Relaxed surfaces of Ti4BN2 (C2/m)

Miller indices refer to the conventional cell with roughly a = 10.1 Å, b = 3.1 Å, c = 5.3 Å, beta = 100.0°. A slab's termination, or an adsorbate's site, needn't be the most stable one. Unless it was free, the lattice is the bulk crystal's, which may come from another functional.

A (001) slab (2 B, 4 N and 8 Ti atoms), relaxed in RPBE:
14
Lattice="3.0894 0 0 1.5447 5.1717 0 0 0 23.7224" pbc="T T F"
Ti 3.089 1.967 7.472
N 1.545 3.167 7.933
Ti 3.089 4.576 8.667
B 3.089 0.862 9.253
Ti 1.545 2.292 9.938
N 3.089 3.705 10.568
Ti 1.545 4.961 11.185
Ti 3.089 2.888 12.537
N 1.545 4.144 13.154
Ti 1.545 0.385 13.784
B 3.089 1.815 14.469
Ti 1.545 3.273 15.056
N 3.089 4.682 15.789
Ti 3.089 0.71 16.251

A (001) slab with H added as an adsorbate (6 B, 1 H, 12 N and 24 Ti atoms), relaxed in RPBE with the first 21 atoms held:
43
Lattice="4.634 5.1717 0 -4.634 5.1717 0 0 0 23.7224" pbc="T T F"
Ti 0 1.967 6.222
Ti -1.545 7.139 6.222
Ti 1.545 7.139 6.222
N -1.545 3.167 6.683
N 1.545 3.167 6.683
N 0 8.339 6.683
Ti -3.089 4.576 7.417
Ti 0 4.576 7.417
Ti 3.089 4.576 7.417
B 0 0.862 8.003
B -1.545 6.033 8.003
B 1.545 6.033 8.003
Ti -1.545 2.292 8.688
Ti 1.545 2.292 8.688
Ti 0 7.464 8.688
N -3.089 3.705 9.318
N 0 3.705 9.318
N 3.089 3.705 9.318
Ti -1.545 4.961 9.935
Ti 1.545 4.961 9.935
Ti 0 10.132 9.935
Ti 0.006 2.897 11.289
Ti -1.551 8.068 11.289
Ti 1.545 8.06 11.287
N -1.544 4.149 11.903
N 1.545 4.154 11.903
N -0.001 9.32 11.903
Ti -3.089 5.573 12.511
Ti 0.004 5.549 12.553
Ti 3.085 5.549 12.553
B -0.01 1.822 13.203
B -1.535 6.994 13.203
B 1.545 6.991 13.231
Ti 1.545 3.239 13.838
Ti -1.55 3.295 13.801
Ti 0.006 8.467 13.801
N -3.089 4.674 14.503
N 0.008 4.678 14.558
N 3.081 4.678 14.558
Ti 0.045 0.742 14.987
Ti -1.59 5.913 14.987
Ti 1.545 5.857 15.006
H 1.545 1.908 15.648
